Relaxed structures from a DFT study of these cases:
- an O vacancy with added 2 H near the interface of amorphous Al2O3 on amorphous InGaZnO4
- an O vacancy near the interface of amorphous Al2O3 on amorphous InGaZnO4

They can include metastable forms and reference structures, such as a clean host or a free molecule. Learned potentials proposed many of the starting structures, and made any amorphous part.

A periodic cell (Al52Ga20H2In20O157Zn20, charge +2), relaxed in r2SCAN:
271
Lattice="11 0 0 0 11 0 0 0 25.6374" pbc="T T T"
Ga 8.19 3.525 0.169
O 7.656 9.382 0.308
O 0.294 9.813 0.378
In 2.61 3.78 0.512
H 8.565 6.222 0.521
Zn 3.49 0.339 0.664
Zn 6.839 0.051 0.761
O 5.782 7.14 0.757
Ga 5.656 5.193 0.994
O 5.82 3.039 1.111
O 8.993 5.554 1.077
In 0.168 5.984 1.075
In 3.63 7.457 1.112
O 1.483 7.602 1.188
O 3.841 5.306 1.278
In 9.421 8.957 1.353
O 3.121 2.016 1.656
Zn 10.864 2.81 1.651
O 3.28 9.678 1.656
O 0.196 0.927 1.807
O 8.933 3.147 1.819
Zn 1.405 9.404 2.038
O 1.106 4.226 2.064
O 5.676 0.14 2.337
Ga 5.609 1.973 2.533
O 8.733 10.665 2.716
O 6.368 5.306 2.765
Zn 8.364 4.987 2.887
O 4.378 7.639 3.119
O 0.052 6.212 3.24
Ga 10.426 0.178 3.296
Ga 2.771 1.964 3.453
In 4.324 9.823 3.483
Ga 9.797 7.502 3.63
Zn 8.761 2.44 3.674
O 0.504 9.738 3.705
O 6.962 1.936 3.819
O 4.509 2.688 3.866
Zn 4.891 4.637 3.896
Ga 1.201 4.846 3.862
In 6.259 7.233 3.928
O 3.038 0.346 4.246
O 8.208 6.658 4.347
O 1.592 2.993 4.384
O 9.319 4.12 4.442
O 3.062 5.221 4.441
In 7.436 10.857 4.412
O 6.077 9.272 4.619
O 10.095 1.357 4.679
Zn 3.327 7.039 4.718
H 10.897 8.773 5.143
Zn 1.791 10.142 5.111
O 3.179 8.808 5.263
O 10.426 7.956 5.392
Ga 5.702 2.399 5.458
O 6.143 4.221 5.451
Zn 10.925 3.03 5.599
O 0.765 4.963 5.793
O 5.261 6.771 5.844
O 8.863 10.128 5.824
In 8.19 4.963 5.918
O 6.687 0.981 6.09
In 2.67 3.998 6.274
O 4.114 2.362 6.528
Zn 0.171 6.526 6.691
In 4.807 8.62 6.695
O 0.912 10.658 6.778
In 9.928 0.587 6.894
In 8.754 8.428 6.963
Zn 2.722 0.97 7.06
O 1.389 2.537 7.133
O 9.672 2.681 7.152
O 9.219 6.394 7.242
Zn 5.576 5.38 7.303
O 4.31 10.567 7.304
O 1.511 7.584 7.574
O 6.829 8.854 7.732
O 7.364 4.473 7.76
In 6.417 0.03 7.898
O 3.894 4.572 7.898
Ga 0.907 9.262 8.017
O 8.441 0.425 8.461
Ga 4.321 2.796 8.483
In 8.054 2.649 8.591
O 10.133 8.974 8.552
O 6.02 2.025 8.694
In 0.21 3.152 8.792
O 4.23 8.318 8.789
O 3.287 1.251 9.025
Zn 8.365 5.625 9.012
Ga 3.854 10.186 9.144
O 5.953 6.133 9.225
O 10.904 1.112 9.33
Zn 2.406 7.309 9.255
O 2.008 9.816 9.384
O 9.41 3.986 9.654
In 6.238 8.194 9.716
O 5.603 10.438 9.897
Zn 1.638 0.635 9.98
O 1.633 4.029 9.99
O 8.284 7.199 10.188
Ga 10.005 7.977 10.179
O 4.481 3.481 10.336
Ga 4.762 5.323 10.367
O 0.481 6.957 10.369
In 9.378 0.268 10.481
Zn 5.949 1.528 10.604
O 7.919 1.808 10.671
O 3.271 6.455 10.691
Ga 2.811 3.129 11.161
O 9.768 9.421 11.342
O 2.13 1.497 11.593
In 1.143 5.43 11.645
In 9.154 3.116 11.714
O 3.433 9.36 11.801
O 5.448 5.956 12.024
Zn 7.524 6.439 12.002
Ga 4.22 7.542 11.97
O 5.933 8.485 11.956
O 5.152 1.282 12.282
O 10.991 3.69 12.296
Zn 5.029 10.369 12.318
O 10.076 1.062 12.451
O 2.794 4.325 12.532
O 8.126 4.719 12.467
Ga 0.883 1.306 12.908
Ga 9.819 9.005 13.167
Ga 2.284 9.123 13.249
O 8.32 7.837 13.259
Zn 4.334 4.932 13.442
O 0.545 8.306 13.43
O 3.235 7.344 13.48
Ga 5.942 2.072 13.699
O 7.806 2.24 13.731
O 0.489 5.67 13.668
Ga 6.7 8.5 13.81
O 1.523 10.792 13.759
O 5.874 3.882 14.009
O 6.254 10.252 14.046
Al 0.054 4.024 14.11
Al 7.735 4.132 14.085
O 0.801 2.403 14.343
Al 0.624 7.037 14.689
O 9.534 10.039 14.65
In 9.303 1.149 14.792
O 9.409 3.808 14.866
O 3.108 9.278 15.036
O 7.469 5.64 15.063
O 5.716 7.649 15.216
O 4.122 5.731 15.34
Al 3.633 7.551 15.303
O 5.326 1.495 15.375
Al 1.935 10.511 15.489
O 1.979 6.802 15.745
O 10.217 7.321 15.694
Al 6.178 10.969 15.664
O 3.06 3.416 15.771
Al 5.82 5.744 15.828
O 0.675 4.271 16
Al 1.399 2.52 16.062
Al 2.451 5.068 16.066
Al 8.644 6.563 16.068
O 7.812 0.376 16.217
Al 9.842 9.067 16.194
O 2.265 1.007 16.268
O 8.156 8.316 16.327
O 0.545 9.72 16.295
Al 4.595 2.81 16.388
O 10.518 1.893 16.523
Al 9.801 3.599 16.683
O 5.74 4.15 16.765
O 5.537 9.79 16.794
Al 6.504 8.258 16.932
O 8.945 5.19 17.198
O 8.067 2.858 17.269
O 3.965 7.701 17.29
O 6.655 6.429 17.371
Al 7.271 4.383 17.619
Al 7.884 1.193 17.778
O 2.507 5.212 17.845
O 2.804 10.23 17.755
O 4.309 1.991 17.91
Al 4.226 9.335 17.877
O 1.553 2.589 18.029
Al 1.077 9.637 17.984
Al 2.671 1.084 18.117
Al 2.733 6.887 18.311
O 10.146 9.139 18.344
O 10.35 3.553 18.487
O 1.381 7.994 18.486
Al 10.883 1.792 18.596
O 6.479 0.562 18.665
Al 1.168 4.297 18.677
O 6.719 8.529 18.72
O 0.862 0.195 18.8
O 9.304 0.833 18.753
O 0.162 5.785 18.937
Al 7.214 6.822 19.149
Al 9.47 5.093 19.176
Al 10.715 7.503 19.162
O 7.482 4.809 19.326
O 8.966 6.899 19.277
Al 5.127 1.567 19.453
Al 9.491 10.293 19.587
O 4.572 9.379 19.679
Al 6.39 10.004 19.802
O 3.386 0.946 19.885
O 3.456 6.73 19.93
O 0.435 1.883 20.392
O 6.006 2.87 20.427
O 1.862 4.183 20.381
O 5.982 6.43 20.393
O 8.02 10.117 20.487
Al 0.967 0.179 20.681
Al 6.225 4.675 20.812
Al 4.833 7.772 20.756
O 5.63 0.41 20.927
O 9.782 4.765 20.896
O 0.124 7.647 20.894
O 2.123 9.773 20.86
Al 3.772 10.542 20.935
Al 2.93 5.449 21.044
O 10.456 10.315 21.027
Al 1.198 2.95 21.5
O 6.172 8.811 21.517
Al 10.957 5.99 21.614
O 4.376 4.587 21.676
Al 6.606 1.768 21.752
Al 1.7 8.182 21.764
O 1.72 6.241 22.065
O 3.608 8.114 22.059
Al 7.649 9.526 22.105
O 8.284 2.232 22.316
O 7.296 4.783 22.308
Al 9.086 4.091 22.436
O 0.988 0.44 22.499
O 2.625 2.466 22.547
O 0.062 3.595 22.648
Al 10.643 10.17 22.828
O 3.867 10.912 22.761
Al 4.124 3.338 22.91
O 9.881 6.014 23.003
O 9.097 8.989 22.958
O 5.602 2.332 23.12
O 7.113 10.997 23.112
Al 2.434 0.824 23.318
O 0.804 8.825 23.299
Al 6.708 5.682 23.718
O 5.159 6.397 23.706
Al 4.192 7.816 23.674
Al 5.371 10.722 23.698
Al 8.449 1.174 23.763
Al 9.385 7.442 23.809
O 9.958 0.326 24.171
O 9.248 3.799 24.33
O 7.713 7.054 24.339
O 5.419 9.043 24.273
Al 0.035 3.77 24.361
O 4.059 3.361 24.686
O 2.871 7.99 24.798
O 2.08 0.475 24.975
Al 5.64 2.453 25.012
O 6.712 4.565 25.145
O 1.086 4.95 25.118
Al 1.083 8.373 25.061
O 5.18 0.66 25.21
O 7.527 1.792 25.188
Al 6.617 8.143 25.24
O 10.377 7.558 25.281
O 0.387 2.416 25.401
Al 0.363 0.608 25.568

A periodic cell (Al52Ga20H2In20O157Zn20, charge +2), relaxed in r2SCAN:
271
Lattice="11 0 0 0 11 0 0 0 25.6374" pbc="T T T"
O 7.556 9.472 0.115
O 0.659 10.154 0.139
In 2.652 3.953 0.444
In 9.543 9.883 0.421
O 5.855 7.198 0.712
Zn 3.667 0.55 0.805
Zn 6.551 10.8 0.908
O 5.826 3.173 1.083
Ga 5.75 5.28 1.097
H 8.894 6.945 1.143
In 3.736 7.571 1.056
O 1.522 7.853 1.128
O 3.895 5.429 1.247
In 0.314 6.243 1.399
Zn 10.937 3.058 1.497
O 9.057 3.395 1.558
O 9.217 6.142 1.567
O 3.435 9.759 1.581
O 0.322 1.151 1.666
O 3.048 2.248 1.655
Zn 1.563 9.674 1.899
O 5.432 0.38 2.265
O 1 4.448 2.268
O 8.913 10.642 2.316
Ga 5.819 2.152 2.556
O 6.39 5.475 2.91
Ga 10.451 0.338 3.069
O 4.353 7.688 3.127
H 9.451 8.042 3.229
Zn 8.364 5.696 3.255
Zn 8.876 2.842 3.449
Ga 2.887 2.066 3.458
O 0.503 9.815 3.519
In 4.346 9.877 3.527
O 7.273 1.887 3.614
O 0.944 6.75 3.615
O 4.652 2.707 3.906
O 2.958 0.363 4.09
Zn 4.978 4.726 4.101
Ga 1.304 4.851 4.051
Ga 10.717 8.114 4.103
Zn 2.841 7.142 4.228
O 6.256 9.42 4.23
In 6.094 7.352 4.326
In 7.652 10.947 4.347
O 10.052 1.489 4.408
O 9.364 4.439 4.367
O 1.685 2.979 4.458
O 3.155 5.231 4.594
O 7.966 6.805 5.044
Zn 1.703 10.247 5.048
O 3.018 8.827 5.139
Ga 5.619 2.367 5.592
Zn 0.033 2.796 5.637
O 6.2 4.13 5.574
O 8.936 10.117 5.754
O 0.77 4.857 5.893
O 10.816 8.142 5.914
O 6.582 0.883 5.969
In 8.294 4.882 6.075
O 5.109 6.787 6.117
In 2.698 3.984 6.386
O 4.034 2.255 6.581
In 8.748 8.205 6.731
Zn 0.302 6.448 6.811
O 0.958 10.696 6.768
In 3.914 8.222 6.974
In 9.911 0.424 7.078
Zn 2.679 0.856 7.149
O 9.629 2.555 7.084
O 1.394 2.484 7.19
O 4.175 10.329 7.348
Zn 5.621 5.364 7.413
O 9.417 6.227 7.42
O 1.847 7.516 7.611
In 6.339 10.801 7.742
O 6.987 8.762 7.771
Ga 0.851 9.101 7.761
O 7.384 4.426 7.882
O 3.947 4.467 7.987
O 8.325 0.353 8.466
Ga 4.314 2.687 8.546
O 10.14 8.908 8.464
O 5.978 1.865 8.609
In 7.995 2.541 8.581
In 0.193 3.056 8.807
O 3.26 1.126 9.105
Zn 8.504 5.52 9.086
O 4.194 8.264 9.093
O 10.831 0.985 9.253
O 5.886 6.075 9.298
O 1.916 9.67 9.288
Ga 3.834 10.148 9.259
Zn 2.227 7.553 9.608
O 9.423 3.825 9.671
In 6.296 8.124 9.659
O 5.631 10.387 9.891
Zn 1.534 0.449 9.972
O 1.642 3.885 10.01
Ga 9.971 7.937 10.072
O 8.286 7.101 10.217
O 4.477 3.377 10.375
Ga 4.661 5.248 10.368
O 0.438 6.903 10.365
In 9.292 0.2 10.463
Zn 5.942 1.346 10.548
O 7.866 1.747 10.676
O 3.153 6.347 10.794
Ga 2.815 2.963 11.184
O 9.734 9.356 11.27
O 2.046 1.352 11.566
In 1.179 5.314 11.607
In 9.113 3.034 11.734
O 3.388 9.334 11.768
O 5.389 5.887 12.037
Zn 7.469 6.367 11.984
Ga 4.206 7.476 11.969
O 5.899 8.428 11.979
O 5.134 1.211 12.264
O 10.954 3.631 12.296
Zn 5.03 10.298 12.306
O 10.044 0.997 12.399
O 8.098 4.661 12.467
O 2.783 4.145 12.57
Ga 0.833 1.228 12.913
Ga 9.794 8.93 13.071
O 8.296 7.777 13.244
Ga 2.28 9.123 13.261
Zn 4.321 4.829 13.431
O 0.536 8.272 13.37
O 3.224 7.367 13.492
O 0.553 5.598 13.629
Ga 5.942 2.002 13.67
O 7.812 2.193 13.727
Ga 6.678 8.453 13.792
O 1.472 10.746 13.822
O 5.862 3.804 14.023
Al 0.022 3.983 14.092
Al 7.708 4.089 14.089
O 6.262 10.212 14.051
O 0.682 2.317 14.359
O 9.514 10.016 14.528
Al 0.641 6.99 14.606
In 9.327 1.137 14.794
O 9.385 3.806 14.873
O 7.431 5.601 15.062
O 3.07 9.255 15.073
O 5.718 7.622 15.233
O 4.104 5.699 15.315
Al 3.613 7.526 15.3
O 5.338 1.458 15.372
O 10.195 7.276 15.555
Al 1.878 10.453 15.567
O 1.952 6.78 15.721
Al 6.2 10.942 15.662
O 3.031 3.377 15.753
Al 5.793 5.724 15.843
O 0.653 4.244 15.985
Al 2.43 5.042 16.029
Al 8.651 6.513 16.018
Al 9.809 9.016 15.987
Al 1.354 2.497 16.066
O 7.848 0.335 16.216
O 2.196 0.981 16.284
O 8.18 8.274 16.327
Al 4.583 2.781 16.364
O 0.43 9.696 16.366
O 10.491 1.896 16.568
Al 9.776 3.603 16.702
O 5.717 4.13 16.787
O 5.536 9.769 16.79
Al 6.512 8.235 16.926
O 8.941 5.195 17.194
O 3.946 7.685 17.247
O 8.054 2.852 17.25
O 6.645 6.402 17.392
Al 7.273 4.382 17.619
O 2.711 10.177 17.725
Al 7.903 1.186 17.768
O 2.478 5.218 17.8
Al 4.173 9.33 17.811
O 4.262 1.941 17.873
O 1.526 2.594 18.04
Al 2.612 1.052 18.116
Al 0.97 9.599 18.08
Al 2.725 6.881 18.278
O 10.314 3.555 18.543
O 6.481 0.556 18.628
Al 10.873 1.813 18.627
O 1.369 7.949 18.552
O 10.207 9.112 18.615
Al 1.178 4.307 18.667
O 6.771 8.521 18.702
O 0.85 0.229 18.849
O 9.301 0.861 18.794
O 0.153 5.738 19.056
Al 7.241 6.821 19.144
O 7.505 4.742 19.349
Al 9.47 5.059 19.317
Al 10.715 7.461 19.322
Al 5.087 1.522 19.399
O 8.968 6.844 19.381
O 4.572 9.363 19.601
Al 9.506 10.342 19.663
Al 6.403 9.992 19.754
O 3.358 0.891 19.86
O 3.531 6.736 19.855
O 2.007 4.215 20.293
O 5.956 2.83 20.381
O 6.004 6.411 20.357
O 0.474 1.959 20.477
O 8.01 10.171 20.495
Al 0.981 0.247 20.741
Al 4.872 7.778 20.673
Al 6.166 4.651 20.752
O 5.591 0.358 20.866
O 2.068 9.794 20.869
Al 3.764 10.466 20.908
Al 3.025 5.488 20.986
O 9.726 4.753 21.106
O 0.118 7.521 21.05
O 10.449 10.439 21.111
O 6.214 8.779 21.438
Al 1.391 3.036 21.46
O 4.443 4.612 21.63
Al 6.527 1.688 21.676
Al 1.71 8.179 21.759
Al 0.154 5.811 21.851
O 3.666 8.232 21.961
O 1.935 6.324 22.071
Al 7.658 9.501 22.075
O 8.233 2.151 22.194
Al 8.783 3.895 22.325
O 7.19 4.735 22.296
O 2.794 2.428 22.401
O 1.005 0.485 22.635
O 0.642 4.078 22.616
O 3.893 10.878 22.726
Al 4.199 3.373 22.868
O 9.133 9.016 22.927
Al 10.668 10.197 22.858
O 5.612 2.302 23.078
O 7.08 10.984 23.052
Al 2.553 0.886 23.265
O 0.842 8.858 23.278
O 10.336 6.088 23.405
Al 4.201 7.859 23.579
Al 8.348 1.155 23.703
Al 6.713 5.728 23.693
O 5.18 6.455 23.659
Al 5.37 10.738 23.69
Al 9.48 7.512 23.837
O 9.31 3.811 24.067
O 7.757 7.119 24.15
O 9.807 0.271 24.23
Al 0.064 4.317 24.239
O 5.414 9.057 24.206
O 4.14 3.478 24.632
O 2.921 8.034 24.74
O 2.415 0.882 24.972
O 7.503 1.957 25.031
Al 5.664 2.48 24.997
Al 1.18 8.488 25.014
Al 6.626 8.121 25.105
O 5.25 0.694 25.186
O 0.513 2.756 25.221
O 6.852 4.75 25.187
O 1.099 5.254 25.343
O 10.296 8.006 25.346
Al 0.758 0.998 25.539
Ga 8.251 3.576 25.608

A periodic cell (Al52Ga20H2In20O157Zn20, charge +2), relaxed in r2SCAN:
271
Lattice="11 0 0 0 11 0 0 0 25.6374" pbc="T T T"
O 7.554 9.467 0.068
O 0.61 10.085 0.136
In 2.635 3.965 0.442
In 9.532 9.712 0.496
Zn 3.495 0.583 0.745
O 5.842 7.184 0.71
Zn 6.522 10.8 0.849
O 5.784 3.123 1.086
Ga 5.765 5.283 1.116
In 3.73 7.551 1.05
O 1.546 7.843 1.149
O 3.907 5.405 1.247
In 0.27 6.274 1.381
Zn 10.983 3.037 1.471
O 9.077 3.506 1.49
H 9.147 5.044 1.545
O 0.126 1.11 1.564
O 3.43 9.829 1.571
O 2.981 2.246 1.67
O 9.222 6.038 1.672
Zn 1.549 9.688 1.883
O 0.997 4.455 2.262
O 8.839 10.549 2.317
O 5.676 0.269 2.45
Ga 5.86 2.124 2.568
O 6.392 5.487 2.931
Ga 10.356 0.315 3.034
O 4.274 7.697 3.105
H 9.406 7.957 3.245
Zn 8.413 5.961 3.414
O 7.389 1.93 3.522
Ga 2.85 2.101 3.485
Zn 8.915 2.964 3.46
O 0.453 9.821 3.493
In 4.252 9.873 3.546
O 0.898 6.778 3.622
O 4.652 2.673 3.891
Ga 1.315 4.894 4.035
O 2.88 0.384 4.068
Zn 4.977 4.688 4.064
Ga 10.679 8.15 4.115
In 7.395 10.874 4.088
Zn 2.776 7.16 4.214
O 10.141 1.502 4.4
O 9.421 4.526 4.384
In 5.961 7.292 4.369
O 6.049 9.347 4.444
O 1.68 3.038 4.516
O 3.173 5.252 4.567
O 7.851 6.793 5.126
O 2.9 8.851 5.119
Zn 1.627 10.309 5.069
O 8.791 10.046 5.425
Ga 5.541 2.392 5.627
O 6.176 4.128 5.581
Zn 0.021 3.081 5.717
O 6.503 0.882 5.824
O 0.828 5.005 5.904
O 10.713 8.229 5.934
In 8.3 4.788 6.123
O 4.995 6.817 6.179
In 9.696 0.637 6.39
In 2.707 4.083 6.433
O 3.962 2.3 6.614
In 8.659 8.231 6.661
O 0.79 10.835 6.738
O 9.396 2.751 6.795
Zn 0.26 6.557 6.853
In 3.806 8.301 6.959
Zn 2.522 0.991 7.226
O 1.295 2.64 7.274
O 4.094 10.414 7.289
O 9.385 6.277 7.426
Zn 5.615 5.443 7.456
O 1.733 7.691 7.646
In 6.299 10.832 7.609
O 7.012 8.834 7.797
Ga 0.745 9.295 7.833
O 7.327 4.468 7.934
O 3.97 4.503 8.025
O 8.415 0.441 8.07
In 8.036 2.557 8.526
O 6.017 1.869 8.568
Ga 4.357 2.73 8.589
O 10.067 9.049 8.626
In 0.278 3.104 9.039
O 3.256 1.198 9.142
Zn 8.5 5.536 9.097
O 4.148 8.362 9.066
Ga 3.831 10.254 9.19
O 5.871 6.173 9.32
O 1.892 9.793 9.304
O 10.917 1.133 9.592
O 9.405 3.797 9.632
Zn 2.239 7.663 9.623
In 6.264 8.2 9.681
O 5.661 10.419 9.77
In 9.325 10.899 9.918
O 1.818 3.936 10.063
Zn 1.593 0.466 10.211
O 8.304 7.097 10.249
Ga 9.985 7.906 10.163
O 4.584 3.424 10.398
Ga 4.698 5.299 10.412
O 0.488 6.926 10.383
Zn 6.075 1.253 10.529
O 8.029 1.48 10.547
O 3.198 6.436 10.796
Ga 2.95 2.981 11.258
O 9.774 9.397 11.297
In 1.301 5.373 11.625
O 2.169 1.404 11.743
In 9.133 2.801 11.741
O 3.354 9.387 11.834
Zn 7.532 6.285 11.99
Ga 4.223 7.541 11.995
O 5.878 8.526 11.951
O 10.928 3.714 12.123
O 5.447 5.957 12.062
O 5.199 1.248 12.225
O 8.124 4.532 12.398
Zn 4.968 10.354 12.415
O 2.893 4.234 12.566
O 10.131 1.126 12.807
Ga 0.951 1.292 13.108
Ga 9.8 8.941 13.092
O 8.299 7.761 13.202
Ga 2.271 9.13 13.334
O 0.547 8.255 13.404
Zn 4.38 4.922 13.477
O 3.253 7.363 13.518
Ga 5.936 2.045 13.677
O 0.645 5.567 13.676
O 7.798 2.193 13.754
Ga 6.693 8.455 13.761
Al 10.981 3.98 13.877
O 1.493 10.754 13.94
O 5.887 3.842 14.033
Al 7.756 4.074 14.066
O 6.244 10.209 14.053
O 0.991 2.625 14.349
Al 0.67 6.969 14.648
O 9.49 9.931 14.583
In 9.304 1.061 14.806
O 9.475 3.857 14.837
O 7.474 5.588 15.044
O 3.115 9.25 15.105
O 5.755 7.627 15.222
Al 3.662 7.526 15.328
O 5.324 1.459 15.362
O 4.149 5.713 15.36
O 10.22 7.224 15.59
Al 1.938 10.437 15.674
Al 6.186 10.94 15.66
O 3.069 3.411 15.843
O 1.989 6.781 15.758
Al 5.846 5.696 15.85
Al 8.668 6.476 16.05
Al 9.838 8.961 16.035
Al 1.392 2.538 16.111
Al 2.49 5.065 16.11
O 7.829 0.293 16.224
O 2.231 1.007 16.305
O 10.533 1.879 16.445
Al 4.603 2.769 16.4
O 0.698 4.268 16.422
O 8.211 8.232 16.371
O 0.46 9.656 16.395
Al 9.85 3.584 16.691
O 5.758 4.1 16.792
O 5.551 9.769 16.802
Al 6.53 8.227 16.927
O 8.085 2.788 17.214
O 8.934 5.139 17.207
O 3.987 7.692 17.274
O 6.658 6.395 17.385
Al 7.308 4.298 17.624
O 2.719 10.162 17.698
Al 7.92 1.141 17.771
Al 4.199 9.334 17.834
O 4.295 1.908 17.899
O 2.609 5.231 17.872
Al 2.632 1.04 18.14
O 1.533 2.527 18.117
Al 0.978 9.563 18.107
Al 2.775 6.896 18.317
Al 1.146 4.32 18.483
O 10.272 3.476 18.571
O 1.397 7.932 18.592
O 10.204 9.059 18.602
O 6.508 0.526 18.668
Al 10.896 1.787 18.716
O 6.78 8.504 18.714
O 9.331 0.801 18.776
O 0.859 0.177 18.887
O 0.114 5.72 18.938
Al 7.238 6.793 19.134
O 7.495 4.683 19.348
Al 9.469 5.014 19.297
Al 10.712 7.412 19.307
Al 5.103 1.477 19.425
O 8.956 6.803 19.401
O 4.587 9.343 19.621
Al 9.51 10.287 19.662
Al 6.42 9.96 19.779
O 3.381 0.84 19.875
O 3.54 6.749 19.905
O 1.919 4.243 20.25
O 5.956 2.786 20.405
O 6.007 6.376 20.352
O 0.447 1.897 20.526
O 8.025 10.142 20.526
Al 6.157 4.614 20.735
Al 4.89 7.749 20.698
Al 0.977 0.189 20.762
O 5.602 0.313 20.908
O 2.075 9.752 20.882
Al 3.769 10.418 20.942
Al 3.003 5.449 20.957
O 0.139 7.45 21.034
O 9.74 4.715 21.089
O 10.454 10.355 21.113
Al 1.374 3.04 21.415
O 6.237 8.734 21.461
O 4.422 4.566 21.602
Al 6.523 1.656 21.701
Al 0.177 5.761 21.846
Al 1.727 8.13 21.753
O 3.686 8.249 21.978
O 1.963 6.294 22.093
Al 7.668 9.468 22.105
O 8.229 2.105 22.208
Al 8.773 3.86 22.287
O 7.176 4.693 22.281
O 2.771 2.399 22.364
O 0.99 0.419 22.639
O 0.65 4.051 22.615
O 3.878 10.873 22.764
Al 4.174 3.338 22.85
Al 10.682 10.129 22.859
O 9.143 8.997 22.988
O 5.596 2.267 23.101
O 7.086 10.944 23.097
Al 2.519 0.879 23.262
O 0.847 8.796 23.277
O 10.335 6.04 23.392
O 5.167 6.415 23.643
Al 4.205 7.83 23.584
Al 8.364 1.113 23.719
Al 6.7 5.687 23.677
Al 5.357 10.712 23.714
Al 9.479 7.451 23.856
O 9.275 3.792 24.028
O 7.748 7.075 24.134
Al 0.039 4.307 24.224
O 5.413 9.027 24.222
O 9.874 0.301 24.273
O 4.089 3.43 24.62
O 2.927 8.005 24.748
O 2.255 0.883 24.952
O 7.48 1.885 25.05
Al 5.619 2.46 25.006
Al 1.186 8.443 25.014
Al 6.641 8.086 25.109
O 5.183 0.67 25.231
O 0.418 2.75 25.186
O 6.814 4.697 25.176
O 1.074 5.24 25.345
Al 0.523 0.945 25.389
O 10.335 7.897 25.359
Ga 8.222 3.514 25.541
